Relaxed structures from a DFT study of these cases:
- an N dangling bond (backed by two Si) with Se in place of the N near the interface of SiO2 on Si3N4
- an N dangling bond (backed by two Si) near the interface of SiO2 on Si3N4

They can include metastable forms and reference structures, such as a clean host or a free molecule. Learned potentials proposed many of the starting structures, and made any amorphous part.

A periodic cell (H10N80O75SeSi97, charge +2), relaxed in HSE06:
263
Lattice="11.3 0 0 0 11.3 0 0.0291 0.0511 25.4063" pbc="T T T"
Si 6.885 8.647 0.225
O 6.341 10.181 0.15
Si 3.223 9.76 0.293
O 10.519 10.601 0.312
O 9.033 5.881 0.37
N 1.83 6.505 0.351
N 10.742 7.89 0.41
Si 9.657 2.242 0.665
O 4.989 5.963 0.796
N 4.212 8.408 0.802
N 1.693 9.292 0.885
O 11.064 2.977 0.982
Si 1.155 2.064 1.085
Si 6.12 4.849 1.055
N 3.792 11.172 1.098
N 8.267 3.036 1.248
Si 3.481 3.867 1.33
Si 5.513 10.905 1.29
Si 10.037 6.648 1.377
N 6.282 1.038 1.666
O 2.563 2.577 1.704
N 5.105 3.543 1.731
N 6.638 7.986 1.817
N 9.304 0.862 1.852
Si 10.674 11.115 1.86
Si 7.813 1.543 2.048
N 11.233 5.551 1.997
Si 1.555 6.171 1.966
N 0.671 0.922 2.245
N 2.734 4.993 2.353
N 7.13 5.31 2.4
Si 5.043 8.425 2.364
Si 1.329 9.205 2.576
Si 5.475 2.166 2.681
Si 8.1 3.956 2.663
N 5.214 10.065 2.81
Si 7.422 6.967 2.937
N 9.178 7.161 2.863
H 10.293 9.059 2.89
N 11.005 9.783 2.861
Si 3.765 11.022 2.886
N 1.497 7.564 3.092
N 7.137 2.571 3.426
Si 11.008 4.667 3.438
H 3.631 6.892 3.458
N 2.389 10.209 3.52
N 4.322 1.286 3.644
N 9.488 3.909 3.652
N 4.413 7.487 3.677
H 9.703 1.461 3.833
N 0.878 3.459 3.756
Si 0.69 1.731 3.854
Si 2.392 4.263 3.857
N 10.438 1.356 4.513
Si 9.704 6.812 4.497
N 6.822 7.434 4.559
N 2.438 5.685 4.745
N 11.174 6.016 4.653
Si 1.366 6.934 4.734
N 1.947 1.159 4.918
N 3.431 3.533 5.008
Si 3.51 1.872 5.108
N 8.483 5.689 5.054
Si 5.249 7.219 5.147
Si 1.893 10.726 5.106
Se 6.975 2.835 5.326
Si 8.927 4.13 5.29
N 0.33 10.415 5.693
Si 10.299 0.309 5.803
N 9.292 7.863 5.804
Si 7.807 6.947 5.89
Si 3.318 4.999 5.975
N 4.893 5.656 6.024
H 10.727 4.8 6.246
N 1.86 7.706 6.224
N 3.078 10.14 6.237
N 8.909 10.719 6.298
H 5.565 10.669 6.466
N 10.015 4.132 6.562
N 5.067 8.265 6.56
N 4.185 1.523 6.681
Si 3.357 8.516 6.807
Si 9.319 9.114 6.899
Si 4.275 11.112 6.99
N 10.737 0.85 7.341
N 2.292 5.175 7.379
Si 5.826 5.316 7.428
N 7.043 6.569 7.368
Si 0.37 10.634 7.4
N 6.123 3.527 7.669
N 7.699 9.146 7.725
Si 1.827 6.797 7.752
Si 7.98 10.861 7.784
Si 6.329 8.129 7.862
N 6.753 0.797 8.021
Si 7.346 2.387 7.987
N 10.762 9.288 7.957
N 1.653 0.216 8.135
Si 4.613 2.504 8.085
N 0.562 3.171 8.204
Si 10.226 3.762 8.19
N 3.175 7.679 8.331
Si 0.562 1.503 8.406
N 8.919 2.629 8.48
Si 1.935 4.072 8.623
N 4.186 10.82 8.716
N 4.944 5.524 8.847
N 3.234 3.072 8.876
N 0.573 6.947 8.937
N 8.886 11.103 9.21
Si 5.598 0.31 9.311
Si 0.228 8.597 9.313
Si 4.303 6.999 9.448
N 10.194 4.838 9.511
N 5.631 8.124 9.47
Si 2.569 10.957 9.454
Si 9.469 1.367 9.598
H 5.319 4.989 9.621
N 5.08 1.853 9.694
H 9.295 5.011 9.937
N 1.671 9.543 9.862
N 11.134 1.266 9.965
N 1.676 4.804 10.156
Si 0.22 5.724 10.186
N 6.457 10.617 10.328
Si 3.544 2.298 10.436
N 2.412 0.985 10.673
Si 8.044 11.152 10.705
N 10.89 8.674 10.894
Si 5.875 9.097 10.878
N 8.465 1.554 10.955
N 3.85 6.465 11.021
H 8.786 7.037 11.011
Si 0.658 0.847 11.402
Si 2.902 5.007 11.351
Si 1.163 9.194 11.471
N 3.656 3.471 11.706
N 11.141 6.233 11.813
Si 9.95 7.527 11.767
O 7.072 8.723 11.93
N 4.471 9.138 11.913
N 8.703 10.755 12.247
Si 3.755 7.607 12.322
N 0.955 10.662 12.272
N 2.024 7.984 12.375
Si 9.082 1.169 12.5
N 10.789 1.584 12.591
O 2.202 5.397 12.766
O 5.595 4.718 12.931
Si 1.126 6.598 12.924
Si 7.445 9.917 13.024
N 6.092 11.036 13.025
Si 4.519 3.521 13.267
N 9.589 8.147 13.315
Si 4.617 10.216 13.321
H 10.185 8.935 13.541
O 3.27 11.1 13.497
O 8.017 1.648 13.643
O 5.386 2.209 13.563
N 4.645 7.028 13.744
Si 1.714 10.73 13.802
Si 6.496 1.127 13.95
Si 6.002 5.939 13.92
O 7.443 6.734 13.886
Si 0.116 1.872 14.145
O 1.174 3.078 14.206
O 0.814 6.877 14.496
Si 8.4 7.914 14.531
O 0.936 0.557 14.609
O 3.585 3.721 14.609
O 1.522 9.4 14.656
N 7.565 9.421 14.662
N 4.848 9.522 14.893
O 10.236 2.121 15.189
Si 4.511 7.895 15.241
O 6.189 5.139 15.323
Si 2.235 3.283 15.433
O 6.389 0.512 15.457
Si 1.524 8.002 15.453
Si 6.278 10.174 15.641
O 3.041 7.597 15.81
O 9.117 7.736 15.957
O 2.412 1.869 16.252
O 5.634 7.381 16.313
O 1.531 4.367 16.457
Si 6.327 5.951 16.714
Si 10.234 1.969 16.795
O 10.506 5.788 16.844
O 0.823 8.235 16.874
O 8.744 1.536 17.16
Si 9.296 6.774 17.243
O 6.137 9.957 17.246
O 0.083 0.949 17.264
O 7.819 6.086 17.33
Si 1.687 0.889 17.383
Si 0.21 4.654 17.403
O 10.581 3.353 17.508
O 1.971 10.569 17.479
O 5.458 5.122 17.748
Si 1.223 9.247 18.093
O 4.671 2.791 18.397
Si 7.964 1.785 18.541
O 7.266 3.245 18.577
Si 5.827 10.767 18.624
O 6.836 0.69 18.707
O 2.257 1.563 18.742
Si 5.795 3.904 18.739
O 9.65 7.506 18.658
O 11.097 9.689 18.724
O 4.375 0.159 18.774
O 0.595 5.064 18.902
Si 3.82 1.636 19.147
O 2.102 8.396 19.185
Si 9.978 8.843 19.533
O 9.041 1.514 19.706
O 8.567 9.582 19.771
O 6.035 9.834 19.937
O 5.747 4.62 20.18
O 3.851 6.57 20.222
Si 0.744 4.969 20.5
Si 2.514 7.472 20.468
O 3.912 2.096 20.693
O 1.835 3.806 20.76
Si 7.376 9.849 20.846
O 1.324 6.439 20.916
O 10.61 8.751 21.042
Si 4.848 5.608 21.082
Si 8.967 0.995 21.23
O 10.658 4.553 21.298
Si 3.141 3.241 21.523
O 7.672 11.325 21.496
O 10.245 0.076 21.594
O 2.882 8.465 21.712
O 8.968 2.403 22.04
O 4 4.543 21.971
O 5.807 6.519 21.993
O 7.278 8.716 22.007
Si 10.844 9.972 22.106
Si 10.042 3.551 22.447
O 1.118 10.28 22.359
O 2.673 2.475 22.849
Si 6.822 7.412 22.857
Si 2.195 9.23 22.941
O 11.28 2.695 23.022
O 8.107 6.511 23.291
O 10.135 9.482 23.479
Si 1.406 2.957 23.683
O 9.322 4.315 23.698
O 1.451 4.634 23.779
O 1.295 8.172 23.79
O 3.687 6.566 24.002
O 3.218 9.858 24.057
Si 8.347 5.376 24.42
N 6.125 7.809 24.385
Si 2.554 5.524 24.574
H 9.587 1.771 24.717
O 1.488 1.923 24.939
O 6.933 4.788 25.024
Si 4.711 7.202 25.115
Si 9.973 9.282 25.056
O 3.376 4.266 25.194
Si 1.1 8.016 25.372
O 8.464 8.901 25.372

A periodic cell (H10N80O75SeSi97, charge +1, net moment 1 μB), relaxed in HSE06:
263
Lattice="11.3 0 0 0 11.3 0 0.0291 0.0511 25.4063" pbc="T T T"
O 6.337 10.189 0.146
Si 6.882 8.659 0.234
N 1.844 6.524 0.342
Si 3.228 9.768 0.299
O 10.5 10.616 0.314
O 9.043 5.902 0.356
N 10.741 7.901 0.419
Si 9.675 2.281 0.67
O 4.997 5.969 0.783
N 4.215 8.414 0.807
N 1.693 9.303 0.881
O 11.101 2.996 0.964
Si 6.131 4.852 1.048
Si 1.176 2.066 1.056
N 3.795 11.18 1.093
N 8.3 3.105 1.228
Si 3.497 3.875 1.309
Si 5.52 10.93 1.287
Si 10.042 6.649 1.385
N 6.282 1.063 1.643
O 2.584 2.58 1.666
N 5.111 3.553 1.708
N 9.302 0.914 1.846
N 6.643 8.006 1.828
Si 10.66 11.144 1.861
Si 7.8 1.618 2.021
N 11.258 5.561 1.969
Si 1.576 6.184 1.959
N 0.702 0.914 2.203
N 2.749 4.999 2.338
N 7.137 5.332 2.379
Si 5.047 8.445 2.373
Si 1.328 9.219 2.575
Si 5.505 2.196 2.702
Si 8.093 3.973 2.697
N 11.004 9.799 2.848
N 5.22 10.085 2.807
Si 7.415 6.964 2.938
N 9.175 7.131 2.883
H 10.293 9.079 2.92
Si 3.771 11.045 2.886
N 1.505 7.573 3.088
N 7.108 2.635 3.363
Si 11.048 4.649 3.393
H 3.63 6.928 3.47
N 2.401 10.211 3.514
N 4.331 1.299 3.638
N 9.546 3.902 3.61
N 0.917 3.44 3.722
N 4.427 7.504 3.687
H 9.771 1.522 3.833
Si 0.75 1.706 3.822
Si 2.419 4.257 3.843
N 10.522 1.272 4.452
Si 9.679 6.727 4.511
N 11.181 5.993 4.624
N 6.839 7.371 4.579
N 2.439 5.677 4.734
Si 1.363 6.925 4.726
N 1.98 1.145 4.913
N 3.447 3.529 5.004
Si 3.539 1.867 5.12
N 8.449 5.548 5.073
Si 1.908 10.715 5.109
Si 5.254 7.199 5.159
Si 9.095 4.04 5.298
Se 7.841 2.166 5.522
N 0.346 10.384 5.684
Si 10.301 0.27 5.775
N 9.279 7.747 5.849
Si 7.796 6.827 5.915
Si 3.312 4.988 5.973
N 4.882 5.646 6.024
N 1.861 7.689 6.221
N 3.084 10.127 6.242
H 10.885 4.84 6.307
N 8.928 10.643 6.29
H 5.557 10.652 6.46
N 10.165 4.171 6.575
N 5.07 8.249 6.567
N 4.182 1.516 6.699
Si 3.359 8.506 6.808
Si 9.305 9.046 6.906
Si 4.277 11.11 6.997
N 10.731 0.828 7.312
N 2.273 5.155 7.375
Si 5.787 5.261 7.446
N 7.017 6.518 7.393
Si 0.357 10.609 7.389
Si 7.353 2.405 7.742
N 6.042 3.523 7.709
Si 1.824 6.782 7.75
N 7.702 9.113 7.745
Si 7.976 10.838 7.779
Si 6.329 8.096 7.866
N 6.753 0.788 8.016
N 10.758 9.257 7.954
N 1.63 0.186 8.144
Si 4.631 2.513 8.117
Si 10.235 3.749 8.205
N 0.568 3.138 8.25
N 3.161 7.678 8.333
Si 0.534 1.472 8.408
N 8.899 2.658 8.477
Si 1.935 4.051 8.633
N 4.184 10.806 8.722
N 3.232 3.063 8.896
N 4.892 5.528 8.853
N 0.574 6.932 8.942
N 8.88 11.11 9.203
Si 5.611 0.312 9.301
Si 0.229 8.581 9.312
N 10.195 4.832 9.527
Si 4.286 6.999 9.453
N 5.622 8.111 9.475
Si 2.567 10.943 9.453
Si 9.416 1.402 9.585
H 5.25 4.965 9.615
N 5.055 1.823 9.728
N 1.669 9.527 9.873
N 11.089 1.246 9.963
H 9.3 4.948 9.978
N 1.675 4.802 10.164
Si 0.217 5.714 10.191
N 6.454 10.605 10.329
Si 3.529 2.277 10.441
N 2.383 0.972 10.678
Si 8.038 11.148 10.692
N 10.882 8.661 10.893
Si 5.866 9.092 10.871
N 8.435 1.551 10.963
N 3.837 6.468 11.033
H 8.776 7.023 11.025
Si 0.632 0.837 11.384
Si 2.896 5.002 11.355
Si 1.149 9.188 11.474
N 3.643 3.462 11.716
N 11.137 6.226 11.823
Si 9.945 7.517 11.767
O 7.051 8.713 11.941
N 4.461 9.138 11.916
N 8.694 10.746 12.242
Si 3.743 7.608 12.324
N 0.926 10.655 12.276
N 2.014 7.988 12.393
Si 9.068 1.161 12.492
N 10.773 1.581 12.589
O 2.199 5.397 12.776
O 5.591 4.72 12.936
Si 1.121 6.595 12.93
Si 7.43 9.919 13.015
N 6.078 11.039 13.03
Si 4.512 3.521 13.261
N 9.588 8.143 13.317
Si 4.604 10.217 13.316
H 10.17 8.948 13.523
O 3.252 11.095 13.5
O 5.384 2.216 13.578
O 8.016 1.636 13.654
N 4.64 7.03 13.751
Si 1.693 10.729 13.796
Si 5.995 5.942 13.92
O 7.439 6.735 13.896
Si 6.49 1.128 13.951
Si 0.107 1.875 14.132
O 1.172 3.077 14.193
O 0.809 6.873 14.506
Si 8.396 7.922 14.527
O 0.925 0.561 14.61
O 3.583 3.727 14.612
O 1.501 9.408 14.668
N 7.558 9.425 14.658
N 4.838 9.528 14.895
O 10.241 2.145 15.191
Si 4.504 7.901 15.241
O 6.184 5.147 15.328
Si 2.228 3.288 15.42
O 6.382 0.516 15.461
Si 1.515 8.006 15.453
Si 6.272 10.178 15.634
O 3.033 7.607 15.815
O 9.108 7.75 15.96
O 2.407 1.877 16.247
O 5.624 7.39 16.321
O 1.519 4.371 16.445
Si 6.321 5.963 16.714
Si 10.235 1.983 16.793
O 10.493 5.794 16.839
O 0.819 8.236 16.88
O 8.744 1.549 17.155
Si 9.289 6.787 17.242
O 6.137 9.96 17.243
O 0.08 0.96 17.267
O 7.812 6.099 17.335
Si 1.685 0.897 17.376
Si 0.206 4.665 17.394
O 10.58 3.362 17.519
O 1.966 10.577 17.476
O 5.457 5.133 17.751
Si 1.221 9.254 18.091
O 4.677 2.799 18.388
Si 7.967 1.793 18.537
O 7.269 3.253 18.58
Si 5.83 10.774 18.617
O 6.837 0.699 18.7
O 2.26 1.571 18.735
Si 5.798 3.914 18.738
O 9.649 7.516 18.658
O 11.097 9.696 18.727
O 4.378 0.168 18.766
O 0.6 5.089 18.887
Si 3.824 1.646 19.137
O 2.108 8.412 19.183
Si 9.977 8.852 19.536
O 9.045 1.515 19.699
O 8.566 9.593 19.77
O 6.037 9.847 19.934
O 5.752 4.633 20.178
O 3.858 6.589 20.217
Si 0.749 4.985 20.486
Si 2.519 7.488 20.468
O 3.919 2.113 20.68
O 1.845 3.825 20.733
Si 7.375 9.862 20.847
O 1.329 6.454 20.907
O 10.606 8.76 21.045
Si 4.856 5.628 21.079
Si 8.972 1.006 21.228
O 10.661 4.568 21.276
Si 3.145 3.26 21.507
O 7.672 11.341 21.49
O 10.244 0.082 21.595
O 2.882 8.478 21.713
O 8.974 2.42 22.025
O 4.003 4.56 21.96
O 5.815 6.538 21.986
O 7.277 8.733 22.007
Si 10.843 9.978 22.115
Si 10.046 3.571 22.435
O 1.119 10.287 22.357
O 2.674 2.494 22.826
Si 6.825 7.428 22.865
Si 2.194 9.238 22.948
O 11.29 2.717 22.994
O 8.114 6.529 23.284
O 10.136 9.489 23.485
Si 1.411 2.978 23.669
O 9.327 4.342 23.675
O 1.457 4.655 23.758
O 1.286 8.182 23.788
O 3.693 6.585 23.991
O 3.22 9.861 24.058
Si 8.352 5.392 24.417
N 6.125 7.823 24.387
Si 2.558 5.543 24.564
H 9.612 1.811 24.719
O 1.496 1.928 24.906
O 6.933 4.809 25.002
Si 4.713 7.212 25.118
Si 9.97 9.291 25.067
O 3.376 4.279 25.172
Si 1.098 8.028 25.375
O 8.459 8.903 25.364

A periodic cell (H10N80O75SeSi97), relaxed in HSE06:
263
Lattice="11.3 0 0 0 11.3 0 0.0291 0.0511 25.4063" pbc="T T T"
O 6.301 10.148 0.103
Si 6.879 8.637 0.23
O 9.041 5.914 0.343
N 1.822 6.509 0.341
Si 3.222 9.753 0.301
O 10.527 10.596 0.299
N 10.733 7.89 0.42
Si 9.737 2.284 0.618
O 4.982 5.959 0.776
N 4.207 8.399 0.805
O 11.163 3.001 0.932
N 1.69 9.289 0.878
Si 1.208 2.045 1.044
Si 6.125 4.848 1.041
N 8.386 3.145 1.12
N 3.78 11.168 1.077
Si 5.513 10.928 1.24
Si 3.494 3.874 1.305
Si 10.032 6.641 1.395
N 6.273 1.067 1.5
O 2.602 2.566 1.665
N 5.103 3.557 1.672
N 9.309 0.925 1.759
N 6.642 7.989 1.823
Si 10.65 11.156 1.85
Si 7.797 1.652 1.887
N 11.242 5.552 1.985
Si 1.558 6.172 1.963
N 0.714 0.904 2.189
N 2.736 4.991 2.333
N 7.151 5.317 2.355
Si 5.053 8.448 2.369
Si 5.555 2.187 2.634
Si 8.102 3.929 2.641
Si 1.325 9.223 2.576
N 11.001 9.805 2.836
N 5.231 10.092 2.774
Si 7.415 6.939 2.935
N 9.171 7.13 2.887
H 10.289 9.09 2.93
Si 3.782 11.053 2.873
N 1.499 7.571 3.085
N 7.128 2.611 3.181
Si 11.024 4.64 3.417
H 3.599 6.979 3.478
N 2.411 10.207 3.511
N 4.36 1.302 3.603
N 9.522 3.894 3.627
N 0.907 3.437 3.725
N 4.424 7.517 3.688
Si 0.753 1.7 3.81
Si 2.41 4.253 3.841
H 9.767 1.764 3.966
N 10.513 1.265 4.419
Si 9.673 6.726 4.521
N 11.178 5.997 4.636
N 6.832 7.369 4.572
N 2.438 5.677 4.732
Si 1.359 6.923 4.725
N 2.005 1.153 4.888
N 3.45 3.532 4.994
Si 3.575 1.87 5.093
N 8.454 5.562 5.08
Si 1.908 10.732 5.103
Si 5.253 7.199 5.159
Si 9.016 4.011 5.324
Se 7.748 2.203 5.617
N 0.335 10.436 5.675
Si 10.258 0.328 5.78
N 9.27 7.766 5.849
Si 7.793 6.833 5.914
Si 3.319 4.986 5.965
N 4.885 5.649 6.032
N 1.867 7.697 6.214
N 3.081 10.146 6.25
H 10.807 4.882 6.315
N 8.922 10.657 6.31
H 5.559 10.661 6.485
N 10.117 4.186 6.593
N 5.072 8.258 6.564
N 4.188 1.533 6.701
Si 3.362 8.524 6.802
Si 9.299 9.063 6.908
Si 4.278 11.131 7.005
N 10.715 0.856 7.325
N 2.284 5.163 7.376
N 7.013 6.533 7.396
Si 0.343 10.643 7.376
Si 5.793 5.262 7.458
Si 1.835 6.791 7.741
Si 7.41 2.426 7.767
N 6.059 3.541 7.779
N 7.704 9.13 7.77
Si 7.981 10.863 7.798
Si 6.332 8.11 7.865
N 10.764 9.277 7.95
N 6.76 0.805 8.062
Si 4.656 2.525 8.131
N 1.614 0.208 8.157
Si 10.226 3.773 8.22
N 0.566 3.16 8.263
N 3.163 7.697 8.332
Si 0.517 1.495 8.419
N 8.916 2.704 8.59
Si 1.943 4.059 8.632
N 4.181 10.823 8.732
N 3.238 3.068 8.904
N 4.885 5.547 8.857
N 0.591 6.95 8.939
N 8.886 11.133 9.231
Si 5.615 0.324 9.318
Si 0.236 8.599 9.303
Si 4.283 7.016 9.45
N 10.2 4.887 9.528
N 5.618 8.127 9.479
Si 2.563 10.961 9.452
Si 9.414 1.431 9.636
H 5.245 4.983 9.616
N 5.053 1.827 9.757
N 1.673 9.54 9.881
N 11.091 1.268 9.99
H 9.349 4.861 10.07
N 1.686 4.819 10.166
Si 0.229 5.738 10.185
Si 3.528 2.283 10.445
N 6.45 10.613 10.359
N 2.383 0.978 10.697
Si 8.038 11.151 10.71
N 10.887 8.666 10.892
Si 5.863 9.097 10.876
N 8.426 1.546 11.017
N 3.841 6.48 11.037
H 8.775 7.033 11.036
Si 0.641 0.841 11.393
Si 2.902 5.01 11.355
Si 1.152 9.194 11.475
N 3.644 3.468 11.728
N 11.144 6.235 11.827
Si 9.952 7.524 11.766
N 4.458 9.144 11.929
O 7.037 8.706 11.959
Si 3.743 7.614 12.328
N 0.928 10.655 12.29
N 8.694 10.728 12.264
N 2.016 7.996 12.405
Si 9.07 1.139 12.527
N 10.773 1.569 12.615
O 2.207 5.405 12.782
O 5.6 4.719 12.938
Si 1.124 6.599 12.931
Si 7.423 9.912 13.025
N 6.075 11.037 13.056
Si 4.519 3.521 13.262
N 9.598 8.143 13.323
Si 4.599 10.216 13.328
H 10.164 8.961 13.52
O 3.251 11.098 13.525
O 5.398 2.222 13.596
O 8.028 1.609 13.705
N 4.645 7.028 13.756
Si 1.691 10.725 13.808
Si 6.002 5.943 13.918
O 7.449 6.731 13.901
Si 6.492 1.122 13.975
Si 0.116 1.868 14.146
O 1.195 3.059 14.188
O 0.812 6.867 14.511
Si 8.403 7.92 14.528
O 0.919 0.549 14.636
O 3.596 3.728 14.622
O 1.506 9.404 14.684
N 7.556 9.417 14.67
N 4.833 9.521 14.908
O 10.265 2.173 15.214
Si 4.505 7.893 15.246
O 6.192 5.144 15.326
Si 2.24 3.28 15.42
O 6.37 0.508 15.487
Si 1.518 7.997 15.457
Si 6.269 10.167 15.643
O 3.035 7.595 15.822
O 9.113 7.743 15.964
O 2.417 1.869 16.253
O 5.622 7.382 16.33
O 1.517 4.356 16.445
Si 6.324 5.956 16.713
Si 10.247 1.985 16.811
O 10.489 5.776 16.838
O 0.821 8.223 16.886
O 8.754 1.545 17.158
Si 9.291 6.777 17.242
O 0.087 0.955 17.279
O 7.813 6.092 17.339
O 6.141 9.941 17.253
Si 1.692 0.888 17.378
Si 0.21 4.659 17.401
O 1.968 10.567 17.48
O 10.59 3.355 17.557
O 5.461 5.117 17.744
Si 1.221 9.244 18.094
O 4.686 2.785 18.378
Si 7.973 1.781 18.541
O 7.275 3.241 18.582
Si 5.836 10.761 18.622
O 6.842 0.688 18.696
O 2.269 1.559 18.738
Si 5.803 3.902 18.734
O 9.653 7.505 18.658
O 11.095 9.687 18.725
O 4.384 0.156 18.769
O 0.613 5.104 18.885
Si 3.833 1.636 19.137
O 2.108 8.405 19.187
Si 9.978 8.841 19.539
O 9.051 1.499 19.7
O 8.566 9.579 19.77
O 6.041 9.84 19.943
O 5.754 4.625 20.17
O 3.86 6.582 20.207
Si 0.758 4.979 20.485
Si 2.523 7.48 20.472
O 3.935 2.111 20.675
O 1.861 3.82 20.71
O 1.335 6.445 20.913
Si 7.381 9.849 20.857
O 10.609 8.745 21.042
Si 4.86 5.624 21.072
Si 8.981 0.994 21.233
O 10.67 4.554 21.265
Si 3.153 3.257 21.5
O 7.678 11.333 21.491
O 10.249 0.063 21.59
O 2.885 8.468 21.714
O 8.988 2.411 22.019
O 4.01 4.557 21.951
O 5.822 6.537 21.967
O 7.283 8.721 22.01
Si 10.844 9.959 22.122
Si 10.06 3.563 22.437
O 1.12 10.269 22.351
O 2.683 2.488 22.812
Si 6.83 7.41 22.869
O 11.311 2.707 22.975
Si 2.192 9.221 22.954
O 8.12 6.51 23.269
O 10.13 9.469 23.48
Si 1.426 2.968 23.67
O 9.338 4.34 23.663
O 1.455 4.65 23.732
O 1.278 8.168 23.788
O 3.678 6.579 23.987
O 3.22 9.845 24.055
Si 8.352 5.378 24.42
N 6.124 7.793 24.382
Si 2.541 5.539 24.563
H 9.722 1.807 24.665
O 1.529 1.901 24.888
O 6.917 4.82 24.981
Si 4.704 7.2 25.117
Si 9.969 9.282 25.071
O 3.345 4.268 25.165
Si 1.087 8.019 25.38
O 8.452 8.906 25.354
